Relaxed structures from a DFT study of an O vacancy holding one H in amorphous Ga2O3

They can include metastable forms and reference structures, such as a clean host or a free molecule. Learned potentials proposed many of the starting structures, and made any amorphous part.

A periodic cell (Ga72HO107, charge -1), relaxed in r2SCAN:
180
Lattice="12.8193 0 0 0 12.8193 0 0 0 12.8193" pbc="T T T"
O 12.087 9.715 0.075
O 10.669 2.274 0.211
Ga 11.532 3.885 0.23
O 3.841 7.92 0.162
Ga 8.298 9.398 0.161
O 2.782 12.604 0.22
O 8.238 3.881 0.497
O 5.753 0.106 0.732
Ga 1.632 1.152 0.687
Ga 6.509 1.787 0.745
O 1.759 9.778 0.669
O 8.154 11.17 0.748
Ga 1.897 4.585 0.808
O 10.51 12.272 0.883
Ga 4.79 6.449 0.993
O 0.468 7.358 0.98
Ga 3.132 11 1.138
Ga 11.462 6.857 1.289
O 0.128 0.32 1.409
O 2.111 2.772 1.399
O 8.579 8.167 1.409
O 11.029 5.102 1.537
O 6.646 5.514 1.455
Ga 11.24 1.162 1.596
O 3.528 5.424 1.8
Ga 0.2 9.123 1.818
Ga 7.388 7.079 2.138
O 5.663 7.804 2.073
O 4.821 10.715 2.096
Ga 9.112 12.043 2.179
Ga 7.634 4.066 2.258
O 6.662 2.501 2.428
O 12.115 2.779 2.413
O 11.35 8.267 2.428
O 1.059 4.86 2.477
Ga 5.57 12.391 2.605
O 12.394 10.564 2.83
O 2.361 11.517 2.829
O 9.855 0.857 2.927
O 4.399 1.063 2.89
Ga 0.551 12.143 2.99
Ga 1.191 2.958 3.058
Ga 5.334 9.293 3.124
O 7.354 12.273 3.1
Ga 11.096 4.13 3.272
O 1.216 8.205 3.305
O 9.088 4.22 3.383
O 1.614 1.077 3.482
O 9.457 10.772 3.513
Ga 5.072 2.673 3.582
Ga 3.791 5.125 3.606
Ga 0.884 6.334 3.61
Ga 10.893 9.559 3.702
O 5.506 4.49 3.801
O 7.843 6.631 3.86
Ga 3.164 0.03 4.004
O 3.211 3.373 4.086
O 11.925 5.702 4.09
O 6.937 9.453 4.092
O 4.074 8.861 4.381
O 12.419 0.032 4.508
O 2.541 6.123 4.548
Ga 2.169 9.176 4.505
Ga 7.843 11.062 4.475
O 4.845 12.052 4.53
Ga 9.727 1.376 4.712
O 10.898 2.87 4.845
Ga 8.816 5.298 4.917
Ga 8.069 8.143 4.87
O 9.901 8.275 4.853
O 0.834 3.101 4.969
O 1.645 10.733 5.201
Ga 0.804 1.211 5.302
O 5.644 2.075 5.287
O 11.587 10.04 5.434
H 0.418 7.05 5.562
Ga 5.817 0.296 5.677
O 8.384 2.123 5.723
O 2.464 0.482 5.803
Ga 2.456 3.553 5.788
Ga 10.993 6.091 5.759
Ga 11.675 11.827 5.831
O 7.371 12.176 5.89
O 10.037 12.669 5.88
O 7.389 4.919 6.022
Ga 4.318 8.656 6.22
Ga 6.403 3.381 6.316
O 2.472 8.472 6.321
O 8.578 9.985 6.306
Ga 1.751 6.731 6.384
Ga 11.661 3.216 6.466
O 7.288 7.652 6.5
Ga 10.372 9.19 6.564
O 12.246 4.918 6.755
O 5.495 9.884 6.87
O 12.791 1.824 6.955
O 2.268 5.005 6.951
Ga 1.489 10.749 6.99
O 5.111 4.532 7.116
Ga 6.293 6.078 7.068
O 3.176 2.618 7.236
O 10.848 7.457 7.175
Ga 8.806 11.793 7.212
O 0.072 11.964 7.231
O 4.778 7.245 7.313
O 4.993 0.268 7.391
Ga 3.143 0.748 7.512
Ga 8.81 2.144 7.498
Ga 7.223 9.284 7.456
O 10.35 3.112 7.859
O 10.419 10.603 7.925
O 3.07 11.318 7.863
O 7.193 2.882 7.972
Ga 5.317 11.385 7.957
O 0.98 6.846 8.205
O 8.913 0.477 8.312
Ga 3.571 4.165 8.319
Ga 0.531 5.053 8.345
O 0.62 9.863 8.445
O 7.223 11.116 8.363
Ga 0.171 1.238 8.682
Ga 11.998 11.075 8.845
O 6.718 5.821 8.9
Ga 10.878 6.866 8.925
O 1.968 0.786 9.034
Ga 4.232 7.393 9.086
O 11.68 0.092 9.249
O 2.89 8.627 9.192
O 7.516 8.785 9.228
O 1.717 4.011 9.302
Ga 6.623 3.977 9.326
O 11.709 5.246 9.324
Ga 0.917 8.263 9.351
O 3.639 5.732 9.479
Ga 3.123 10.398 9.487
O 4.876 3.363 9.621
O 4.963 10.67 9.646
Ga 10.875 3.585 9.692
Ga 10.012 0.551 9.789
O 12.454 2.617 9.842
O 9.298 6.697 9.818
O 11.819 8.143 9.874
Ga 7.293 7.146 10.101
Ga 6.854 10.338 10.127
O 9.663 2.251 10.299
O 5.369 7.829 10.438
O 2.035 11.229 10.714
O 12.109 10.854 10.781
Ga 2.372 0.217 10.874
O 4.212 0.66 10.913
Ga 1.134 3.182 10.908
O 7.577 3.852 10.857
O 6.728 11.977 11.073
O 9.598 12.201 11.102
Ga 4.494 2.482 11.196
Ga 3.579 5.226 11.225
O 1.234 8.507 11.203
O 10.347 4.361 11.527
Ga 9.493 5.999 11.521
O 2.987 3.489 11.59
Ga 11.236 8.615 11.554
O 1.256 1.42 11.664
O 7.714 6.428 11.807
O 6.83 9.355 11.843
O 9.713 9.657 11.803
Ga 0.817 10.234 11.806
Ga 5.015 8.902 11.945
Ga 9.051 2.793 12.001
Ga 5.09 12.179 11.979
O 5.125 5.599 12.153
Ga 10.825 11.206 12.2
Ga 8.122 12.39 12.18
Ga 6.8 4.736 12.343
O 2.236 5.901 12.282
O 4.261 10.566 12.293
O 0.401 4.047 12.416
O 10.757 7.043 12.398
O 5.614 2.97 12.537
O 8.057 1.308 12.675
Ga 1.961 7.688 12.715

A periodic cell (Ga72HO107, charge -1), relaxed in HSE06:
180
Lattice="12.8193 0 0 0 12.8193 0 0 0 12.8193" pbc="T T T"
O 12.09 9.713 0.067
O 10.662 2.294 0.222
Ga 11.524 3.902 0.216
O 3.84 7.913 0.151
Ga 8.291 9.414 0.152
O 2.766 12.605 0.218
O 8.237 3.888 0.484
O 5.745 0.114 0.734
Ga 1.622 1.154 0.68
Ga 6.506 1.791 0.743
O 1.756 9.786 0.672
O 8.165 11.186 0.733
Ga 1.888 4.582 0.817
O 10.515 12.28 0.873
Ga 4.785 6.446 0.998
O 0.469 7.368 0.975
Ga 3.124 11.01 1.141
Ga 11.466 6.867 1.28
O 0.122 0.339 1.424
O 2.091 2.771 1.398
O 8.548 8.181 1.397
O 11.05 5.112 1.534
O 6.659 5.521 1.457
Ga 11.236 1.174 1.596
O 3.524 5.427 1.804
Ga 0.202 9.123 1.819
Ga 7.376 7.089 2.142
O 5.649 7.803 2.079
O 4.806 10.72 2.111
Ga 7.648 4.073 2.242
Ga 9.12 12.044 2.17
O 6.666 2.52 2.417
O 12.106 2.784 2.429
O 11.351 8.269 2.423
O 1.062 4.856 2.485
Ga 5.567 12.395 2.605
O 12.397 10.561 2.825
O 2.357 11.549 2.827
O 9.862 0.85 2.928
O 4.411 1.078 2.894
Ga 0.549 12.143 2.988
Ga 1.175 2.953 3.061
Ga 5.323 9.293 3.129
O 7.353 12.27 3.084
Ga 11.096 4.139 3.274
O 1.21 8.19 3.314
O 9.094 4.241 3.373
O 1.614 1.091 3.491
O 9.451 10.771 3.5
Ga 5.085 2.682 3.59
Ga 3.777 5.115 3.604
Ga 0.882 6.324 3.62
Ga 10.887 9.559 3.696
O 5.49 4.497 3.799
O 7.846 6.645 3.858
Ga 3.167 0.052 3.994
O 3.215 3.371 4.101
O 11.929 5.698 4.101
O 6.931 9.458 4.091
O 4.075 8.85 4.391
O 12.436 0.019 4.515
Ga 2.167 9.131 4.53
Ga 7.838 11.066 4.456
O 4.848 12.075 4.522
O 2.532 6.11 4.552
Ga 9.739 1.371 4.712
O 10.896 2.871 4.849
Ga 8.811 5.309 4.91
Ga 8.062 8.151 4.873
O 9.887 8.29 4.851
O 0.837 3.094 4.976
O 1.646 10.69 5.213
Ga 0.809 1.208 5.304
O 5.667 2.079 5.289
O 11.575 10.04 5.424
H 0.412 7.041 5.573
Ga 5.823 0.299 5.677
O 8.397 2.109 5.721
O 2.464 0.474 5.803
Ga 2.453 3.553 5.792
Ga 11.003 6.079 5.771
Ga 11.677 11.819 5.829
O 7.374 12.171 5.877
O 10.042 12.662 5.872
O 7.388 4.924 6.017
Ga 4.327 8.639 6.226
Ga 6.403 3.39 6.324
O 2.488 8.432 6.326
O 8.577 9.984 6.321
Ga 1.749 6.711 6.395
Ga 11.664 3.204 6.467
O 7.279 7.66 6.497
Ga 10.369 9.189 6.556
O 12.248 4.904 6.766
O 5.487 9.877 6.875
O 12.792 1.813 6.955
O 2.278 5 6.956
Ga 1.49 10.757 6.994
O 5.122 4.533 7.131
Ga 6.303 6.079 7.076
O 3.175 2.621 7.238
O 10.845 7.457 7.173
Ga 8.806 11.79 7.199
O 0.067 11.952 7.23
O 4.795 7.246 7.332
O 4.985 0.255 7.38
Ga 3.145 0.756 7.506
Ga 8.813 2.138 7.491
Ga 7.216 9.289 7.456
O 10.353 3.099 7.859
O 10.43 10.598 7.917
O 3.07 11.306 7.866
O 7.205 2.888 7.966
Ga 5.304 11.378 7.956
O 0.976 6.84 8.214
O 8.926 0.472 8.302
Ga 3.574 4.165 8.323
Ga 0.521 5.054 8.361
O 7.21 11.118 8.36
O 0.631 9.866 8.454
Ga 0.177 1.236 8.682
Ga 12 11.071 8.845
O 6.735 5.817 8.9
Ga 10.878 6.876 8.925
O 1.972 0.775 9.029
Ga 4.231 7.386 9.096
O 11.689 0.09 9.248
O 2.891 8.62 9.202
O 7.5 8.789 9.227
O 1.714 4.022 9.308
Ga 6.624 3.973 9.321
O 11.691 5.247 9.316
Ga 0.919 8.263 9.352
O 3.651 5.724 9.493
Ga 3.114 10.391 9.485
O 4.882 3.355 9.616
O 4.954 10.67 9.646
Ga 10.879 3.578 9.685
Ga 10.02 0.549 9.78
O 12.463 2.622 9.831
O 9.302 6.72 9.82
O 11.825 8.139 9.882
Ga 7.291 7.15 10.096
Ga 6.838 10.34 10.121
O 9.679 2.246 10.304
O 5.367 7.829 10.443
O 2.041 11.224 10.722
O 12.113 10.858 10.783
Ga 2.375 0.211 10.877
O 4.209 0.658 10.927
Ga 1.138 3.182 10.909
O 7.573 3.846 10.852
O 6.727 11.973 11.075
O 9.603 12.209 11.099
Ga 4.498 2.479 11.189
Ga 3.579 5.219 11.236
O 1.241 8.505 11.204
O 10.344 4.368 11.519
Ga 9.493 6.005 11.511
O 2.992 3.482 11.58
Ga 11.231 8.619 11.555
O 1.26 1.419 11.656
O 7.714 6.418 11.79
O 6.824 9.364 11.837
O 9.718 9.666 11.808
Ga 0.818 10.227 11.805
Ga 5.013 8.906 11.945
Ga 9.047 2.794 11.993
Ga 5.096 12.178 11.983
O 5.123 5.59 12.166
Ga 10.827 11.21 12.196
Ga 8.126 12.4 12.166
Ga 6.801 4.735 12.335
O 2.238 5.891 12.294
O 4.27 10.57 12.306
O 0.398 4.043 12.414
O 10.746 7.05 12.398
O 5.62 2.964 12.524
O 8.05 1.313 12.667
Ga 1.961 7.68 12.712

A periodic cell (Ga72HO107, charge +1), relaxed in r2SCAN:
180
Lattice="12.8193 0 0 0 12.8193 0 0 0 12.8193" pbc="T T T"
Ga 8.32 9.384 0.113
O 12.062 9.664 0.131
Ga 11.364 3.915 0.193
O 3.836 7.878 0.208
O 2.735 12.583 0.214
O 10.579 2.287 0.25
O 8.068 3.833 0.47
O 5.689 0.054 0.646
Ga 6.422 1.737 0.581
O 1.788 9.767 0.615
Ga 1.591 1.095 0.737
O 8.146 11.148 0.712
Ga 1.543 4.479 0.795
O 10.495 12.269 0.849
O 0.48 7.398 1.004
Ga 3.154 10.994 1.109
Ga 4.883 6.52 1.171
Ga 11.52 6.844 1.181
O 8.783 8.125 1.287
O 2.018 2.774 1.409
O 0.086 0.276 1.47
O 6.654 5.601 1.506
Ga 11.22 1.145 1.577
O 11.113 5.116 1.571
Ga 0.405 9.125 1.81
O 5.876 8.047 1.876
Ga 7.514 7.148 2.041
O 4.796 10.748 2.086
Ga 9.078 12.073 2.123
O 6.521 2.365 2.268
Ga 7.428 4.008 2.298
O 12.141 2.818 2.429
Ga 5.551 12.413 2.546
O 1.247 4.989 2.567
O 3.95 5.973 2.639
O 11.306 7.966 2.678
O 2.325 11.414 2.822
O 9.853 0.865 2.899
O 4.295 0.977 2.864
O 12.422 10.418 2.851
Ga 0.539 12.106 3.048
O 7.338 12.325 3.045
Ga 1.154 2.941 3.086
O 1.656 8.265 3.133
Ga 5.386 9.35 3.097
O 9.019 4.103 3.25
Ga 10.957 4.019 3.281
Ga 2.195 6.447 3.263
H 11.103 7.339 3.407
O 1.621 1.036 3.474
O 9.469 10.851 3.493
Ga 5.109 2.506 3.558
O 7.894 6.762 3.809
Ga 10.896 9.672 3.767
O 6.212 4.223 3.856
O 6.971 9.558 4.051
Ga 3.143 12.753 4.058
O 3.645 3.572 4.24
Ga 4.593 5.214 4.373
O 10.842 5.566 4.433
O 4.154 8.957 4.4
Ga 2.279 9.412 4.417
Ga 7.839 11.164 4.442
O 12.41 0.028 4.525
Ga 8.987 5.439 4.563
O 4.844 12.025 4.559
Ga 9.749 1.342 4.691
O 10.959 2.771 4.835
O 9.893 8.375 4.804
O 1.075 3.108 4.948
O 2.996 6.264 4.922
Ga 8.075 8.289 4.854
O 1.648 10.911 5.167
Ga 0.821 1.227 5.311
O 5.727 2.022 5.251
O 11.597 10.1 5.481
O 8.39 2.189 5.636
Ga 5.786 0.283 5.723
Ga 6.822 3.492 5.742
Ga 12.183 6.486 5.654
O 2.502 0.565 5.818
Ga 2.678 3.485 5.838
Ga 11.675 11.883 5.909
O 7.383 12.199 5.901
O 10.021 12.7 5.897
O 5.393 4.928 6.129
O 8.053 5.015 6.066
O 2.371 8.704 6.282
Ga 4.273 8.758 6.251
O 8.565 9.956 6.311
O 7.112 7.744 6.388
Ga 11.583 3.242 6.481
Ga 10.383 9.181 6.58
O 12.4 4.84 6.723
Ga 2.38 6.761 6.653
O 12.745 1.834 6.912
Ga 6.654 6.036 6.879
O 5.478 9.9 6.943
Ga 1.478 10.66 6.972
O 2.462 4.906 7.061
O 10.822 7.461 7.135
Ga 8.799 11.805 7.227
O 4.286 7.218 7.303
O 0.102 11.978 7.278
O 4.99 0.253 7.44
O 3.256 2.565 7.351
Ga 8.711 2.204 7.465
Ga 7.212 9.321 7.455
Ga 3.124 0.677 7.57
O 7.109 3.079 7.709
O 10.28 3.132 7.835
O 10.388 10.643 7.912
O 3.018 11.331 7.887
Ga 5.348 11.406 8.026
O 1.113 6.826 8.161
O 8.839 0.543 8.283
Ga 0.467 5.088 8.331
O 0.562 9.822 8.424
O 7.247 11.111 8.387
Ga 0.107 1.177 8.621
Ga 3.263 4.035 8.578
O 6.573 5.824 8.737
Ga 10.772 6.862 8.849
Ga 11.973 11.053 8.849
O 1.901 0.807 9.074
Ga 6.566 3.958 9.203
Ga 4.145 7.328 9.155
O 7.458 8.738 9.193
O 11.622 0.056 9.255
O 1.539 3.993 9.346
O 11.636 5.25 9.277
Ga 0.876 8.235 9.335
O 2.838 8.62 9.314
O 4.813 3.352 9.512
Ga 3.107 10.395 9.5
Ga 10.813 3.584 9.655
O 3.537 5.681 9.659
O 4.949 10.649 9.675
Ga 9.957 0.571 9.76
O 12.348 2.545 9.825
O 9.201 6.66 9.762
O 11.789 8.082 9.818
Ga 7.216 7.09 10.034
Ga 6.856 10.287 10.129
O 9.596 2.27 10.285
O 5.342 7.745 10.463
O 1.976 11.191 10.72
O 4.136 0.583 10.843
O 7.479 3.884 10.754
O 12.073 10.761 10.784
Ga 2.281 0.182 10.898
Ga 1.003 3.069 10.902
O 6.715 11.945 11.023
Ga 4.42 2.405 11.067
O 9.584 12.192 11.065
O 1.128 8.404 11.233
Ga 3.545 5.151 11.404
O 2.899 3.399 11.491
O 10.232 4.376 11.524
Ga 9.431 6.041 11.486
Ga 11.26 8.627 11.495
O 1.151 1.365 11.725
O 9.716 9.646 11.736
O 7.636 6.412 11.766
O 6.832 9.323 11.824
Ga 0.789 10.18 11.803
Ga 5.066 12.112 11.89
Ga 8.955 2.789 11.977
Ga 5.03 8.848 11.984
Ga 8.101 12.356 12.13
Ga 10.795 11.193 12.176
O 0.242 4.049 12.346
Ga 6.734 4.722 12.29
O 10.786 7.022 12.325
O 4.24 10.512 12.274
O 5.535 2.918 12.378
O 5.044 5.532 12.368
O 8.009 1.274 12.594
O 2.297 5.813 12.595
Ga 1.986 7.667 12.704

A periodic cell (Ga72HO107, charge +1), relaxed in HSE06:
180
Lattice="12.8193 0 0 0 12.8193 0 0 0 12.8193" pbc="T T T"
Ga 8.316 9.405 0.108
O 12.075 9.663 0.116
Ga 11.356 3.923 0.179
O 3.839 7.862 0.202
O 2.725 12.583 0.211
O 10.568 2.301 0.257
O 8.05 3.839 0.457
O 5.684 0.062 0.645
Ga 6.417 1.743 0.573
O 1.792 9.771 0.624
Ga 1.582 1.093 0.728
O 8.154 11.169 0.697
Ga 1.529 4.473 0.798
O 10.501 12.274 0.838
O 0.478 7.407 1.003
Ga 3.146 11.005 1.118
Ga 4.886 6.514 1.187
Ga 11.525 6.845 1.187
O 8.748 8.147 1.285
O 1.998 2.77 1.4
O 0.082 0.291 1.481
O 6.66 5.62 1.516
Ga 11.216 1.152 1.571
O 11.133 5.115 1.563
Ga 0.419 9.126 1.812
O 5.852 8.048 1.909
Ga 7.498 7.171 2.057
O 4.782 10.755 2.102
Ga 9.086 12.074 2.114
O 6.514 2.385 2.251
Ga 7.425 4.021 2.288
O 12.133 2.82 2.437
Ga 5.551 12.417 2.542
O 1.256 4.98 2.569
O 3.957 5.967 2.654
O 11.29 7.964 2.675
O 12.421 10.41 2.844
O 2.318 11.458 2.821
O 9.861 0.858 2.897
O 4.308 0.991 2.861
Ga 0.536 12.103 3.046
O 7.339 12.325 3.03
Ga 1.142 2.933 3.084
O 1.658 8.239 3.143
Ga 5.369 9.36 3.119
O 9.019 4.119 3.232
Ga 10.953 4.02 3.276
Ga 2.203 6.425 3.276
H 11.079 7.346 3.404
O 1.621 1.057 3.476
O 9.462 10.849 3.481
Ga 5.125 2.51 3.562
O 7.905 6.779 3.813
Ga 10.891 9.675 3.764
O 6.221 4.22 3.857
Ga 3.149 12.774 4.034
O 6.964 9.564 4.061
O 3.667 3.567 4.26
Ga 4.603 5.208 4.38
O 10.842 5.558 4.426
O 4.149 8.955 4.427
Ga 7.834 11.171 4.424
O 12.428 0.02 4.528
Ga 8.991 5.447 4.549
Ga 2.258 9.335 4.472
O 4.85 12.046 4.542
Ga 9.756 1.345 4.687
O 10.957 2.774 4.835
O 9.889 8.386 4.803
O 1.088 3.105 4.949
O 3.002 6.249 4.932
Ga 8.075 8.302 4.863
O 5.749 2.021 5.247
O 1.61 10.842 5.172
Ga 0.831 1.226 5.307
O 11.576 10.111 5.475
O 8.399 2.192 5.629
Ga 12.206 6.476 5.634
Ga 5.791 0.282 5.718
Ga 6.834 3.498 5.733
O 2.495 0.527 5.807
Ga 2.683 3.483 5.841
Ga 11.673 11.886 5.904
O 7.385 12.191 5.893
O 10.023 12.702 5.886
O 5.423 4.942 6.118
O 8.07 5.016 6.054
O 2.386 8.66 6.306
Ga 4.282 8.747 6.272
O 8.566 9.952 6.324
O 7.119 7.746 6.394
Ga 11.594 3.236 6.477
Ga 10.38 9.188 6.58
O 12.415 4.828 6.728
Ga 2.415 6.739 6.678
O 12.747 1.822 6.904
Ga 6.685 6.034 6.879
O 5.479 9.895 6.958
Ga 1.459 10.671 6.977
O 2.498 4.896 7.068
O 10.807 7.488 7.16
Ga 8.804 11.806 7.218
O 4.298 7.214 7.327
O 0.088 11.973 7.28
O 4.98 0.235 7.424
O 3.23 2.545 7.351
Ga 8.718 2.206 7.452
Ga 7.214 9.322 7.461
Ga 3.115 0.66 7.558
O 7.125 3.088 7.7
O 10.288 3.122 7.828
O 10.389 10.657 7.908
O 3 11.325 7.882
Ga 5.365 11.406 8.029
O 1.127 6.816 8.173
O 8.846 0.547 8.271
Ga 0.451 5.096 8.344
O 0.554 9.822 8.428
O 7.248 11.113 8.392
Ga 0.108 1.177 8.615
Ga 3.254 4.019 8.587
O 6.598 5.819 8.733
Ga 10.767 6.882 8.862
Ga 11.967 11.059 8.851
O 1.896 0.791 9.066
Ga 6.565 3.955 9.192
Ga 4.137 7.32 9.174
O 7.441 8.742 9.197
O 11.621 0.064 9.251
O 1.532 4.005 9.349
O 11.615 5.255 9.268
Ga 0.88 8.236 9.335
O 2.84 8.621 9.31
O 4.815 3.337 9.491
Ga 3.103 10.394 9.49
Ga 10.815 3.581 9.643
O 3.553 5.669 9.678
O 4.942 10.656 9.669
Ga 9.957 0.577 9.75
O 12.356 2.553 9.81
O 9.204 6.691 9.781
O 11.804 8.071 9.848
Ga 7.214 7.092 10.031
Ga 6.838 10.284 10.132
O 9.609 2.274 10.287
O 5.339 7.748 10.47
O 7.469 3.874 10.743
O 1.987 11.185 10.725
O 4.129 0.578 10.848
O 12.082 10.78 10.785
Ga 2.279 0.176 10.893
Ga 1.003 3.068 10.9
Ga 4.421 2.397 11.048
O 6.708 11.938 11.028
O 9.583 12.204 11.058
O 1.155 8.406 11.233
Ga 3.543 5.142 11.42
O 2.903 3.391 11.47
O 10.224 4.385 11.521
Ga 9.424 6.047 11.492
Ga 11.254 8.626 11.512
O 1.155 1.364 11.715
O 9.723 9.658 11.745
O 7.626 6.396 11.752
O 6.827 9.326 11.826
Ga 0.793 10.171 11.799
Ga 5.062 12.112 11.896
Ga 8.947 2.796 11.969
Ga 5.026 8.848 11.991
Ga 8.1 12.369 12.115
Ga 10.797 11.205 12.162
O 0.237 4.041 12.343
Ga 6.726 4.715 12.272
O 10.764 7.031 12.345
O 4.248 10.512 12.288
O 5.533 2.908 12.355
O 5.037 5.513 12.391
O 7.998 1.284 12.576
O 2.29 5.803 12.603
Ga 1.989 7.659 12.706

A periodic cell (Ga72HO107, charge +1), relaxed in r2SCAN:
180
Lattice="12.8193 0 0 0 12.8193 0 0 0 12.8193" pbc="T T T"
Ga 8.336 9.349 0.143
O 12.114 9.593 0.153
O 10.595 2.288 0.32
Ga 11.416 3.917 0.274
O 3.84 7.845 0.314
O 2.962 12.52 0.299
O 8.053 3.82 0.492
Ga 1.727 4.291 0.473
Ga 1.687 0.965 0.604
Ga 6.408 1.685 0.598
O 1.759 9.797 0.687
O 8.182 11.103 0.749
O 5.761 12.796 0.701
O 10.534 12.248 0.869
Ga 4.91 6.513 1.226
O 0.674 7.259 1.168
Ga 3.163 10.917 1.227
O 2.1 2.626 1.255
O 8.83 8.04 1.265
O 0.164 0.255 1.408
Ga 11.559 6.858 1.408
Ga 11.272 1.109 1.591
O 6.614 5.553 1.608
O 11.183 5.095 1.7
O 5.946 8.044 1.851
Ga 0.319 9.133 1.894
Ga 7.554 7.092 2.039
O 1.406 4.841 2.224
O 4.817 10.685 2.16
Ga 9.131 12.015 2.161
O 6.547 2.329 2.277
Ga 7.497 3.947 2.301
O 12.172 2.78 2.43
O 11.571 8.198 2.618
Ga 5.595 12.35 2.603
O 3.961 6.168 2.806
Ga 1.994 6.517 2.83
O 9.904 0.818 2.931
O 4.338 0.949 2.863
Ga 1.231 2.938 2.91
O 12.462 10.544 2.916
O 2.359 11.443 2.934
Ga 0.577 12.152 3.039
O 1.71 8.362 3.129
Ga 5.44 9.281 3.148
O 7.387 12.273 3.085
Ga 10.986 3.975 3.34
O 9.068 4.075 3.276
O 1.658 1.099 3.46
O 9.526 10.794 3.533
Ga 5.159 2.443 3.567
O 7.939 6.729 3.808
Ga 10.98 9.595 3.784
O 6.376 4.158 3.884
O 3.745 3.647 4.117
O 7.04 9.512 4.063
Ga 3.181 12.785 4.068
Ga 4.834 5.182 4.173
O 4.22 8.802 4.433
Ga 2.352 9.333 4.51
Ga 7.906 11.118 4.497
O 12.493 0.06 4.553
H 1.21 5.177 4.57
Ga 8.933 5.371 4.626
O 10.798 5.477 4.635
O 1.832 5.926 4.599
O 4.876 12.041 4.584
Ga 9.757 1.305 4.715
O 10.986 2.727 4.846
O 1.145 3.251 4.808
Ga 8.16 8.244 4.851
O 9.975 8.335 4.894
Ga 0.852 1.369 5.235
O 5.714 2.034 5.295
O 1.753 10.787 5.346
O 11.616 10.112 5.55
O 8.408 2.202 5.644
Ga 2.731 3.751 5.701
Ga 5.826 0.279 5.755
O 2.495 0.602 5.8
Ga 6.839 3.497 5.777
Ga 11.821 6.547 5.862
Ga 11.716 11.906 5.893
O 7.436 12.254 5.893
O 5.307 5.084 5.984
O 10.064 12.721 5.967
O 7.955 5.03 6.124
O 2.456 8.33 6.211
Ga 4.313 8.559 6.29
O 8.572 10.033 6.323
Ga 1.449 6.767 6.398
O 7.311 7.751 6.42
Ga 11.503 3.245 6.514
Ga 10.352 9.239 6.633
O 12.773 1.911 6.834
O 12.316 4.829 6.831
O 5.432 9.916 6.822
O 2.477 5.161 6.917
Ga 6.502 6.167 6.946
Ga 1.482 10.796 7.117
O 3.325 2.794 7.2
O 10.701 7.476 7.261
Ga 8.749 11.798 7.274
O 0.087 12.062 7.347
O 4.956 0.253 7.442
Ga 7.148 9.336 7.441
Ga 3.208 0.952 7.457
Ga 8.659 2.166 7.48
O 4.916 7.304 7.461
O 7.039 3.024 7.715
O 10.218 3.095 7.872
O 10.356 10.615 8.016
O 3.06 11.245 8.011
Ga 5.138 11.328 7.985
O 8.777 0.53 8.331
O 0.865 6.793 8.294
O 7.155 11.108 8.37
Ga 0.044 1.101 8.471
Ga 3.231 4.22 8.452
Ga 0.301 5.052 8.487
O 0.534 9.847 8.479
O 6.667 5.768 8.793
O 1.917 0.892 8.882
Ga 11.919 11.043 8.947
Ga 10.73 6.921 9.002
Ga 4.234 7.365 9.148
Ga 6.541 3.93 9.222
O 2.821 8.537 9.205
O 7.363 8.725 9.194
O 11.56 0.069 9.263
O 1.559 4.009 9.298
O 11.491 5.238 9.392
Ga 0.857 8.242 9.402
O 4.743 3.391 9.515
O 3.568 5.724 9.573
Ga 3.113 10.271 9.609
O 12.356 2.549 9.679
Ga 10.759 3.533 9.702
O 4.936 10.504 9.656
Ga 9.889 0.528 9.807
O 9.205 6.785 9.979
O 11.786 8.116 9.954
Ga 7.221 7.089 10.102
Ga 6.796 10.3 10.125
O 9.61 2.227 10.371
Ga 2.288 0.182 10.586
O 5.313 7.644 10.599
O 2.001 11.201 10.737
O 4.104 0.594 10.812
Ga 0.984 2.995 10.795
O 7.437 3.795 10.776
O 12.114 10.901 10.876
Ga 4.375 2.422 11.061
O 6.573 11.915 11.09
O 9.474 12.135 11.085
Ga 3.596 5.21 11.309
O 1.228 8.485 11.257
O 2.862 3.459 11.523
O 1.233 1.276 11.592
O 10.207 4.351 11.634
Ga 9.421 6.025 11.656
Ga 11.25 8.532 11.663
O 7.596 6.335 11.849
O 6.872 9.281 11.832
O 9.754 9.607 11.792
Ga 0.79 10.224 11.879
Ga 4.894 12.122 12.014
Ga 8.995 2.743 12.07
Ga 5.079 8.806 12.081
Ga 10.754 11.2 12.176
Ga 7.976 12.307 12.173
O 0.224 3.928 12.252
Ga 6.698 4.645 12.287
O 4.224 10.423 12.313
O 5.493 2.85 12.402
O 2.251 5.837 12.378
O 5.002 5.446 12.456
O 10.863 6.922 12.489
O 8.015 1.237 12.643
Ga 2.005 7.666 12.718
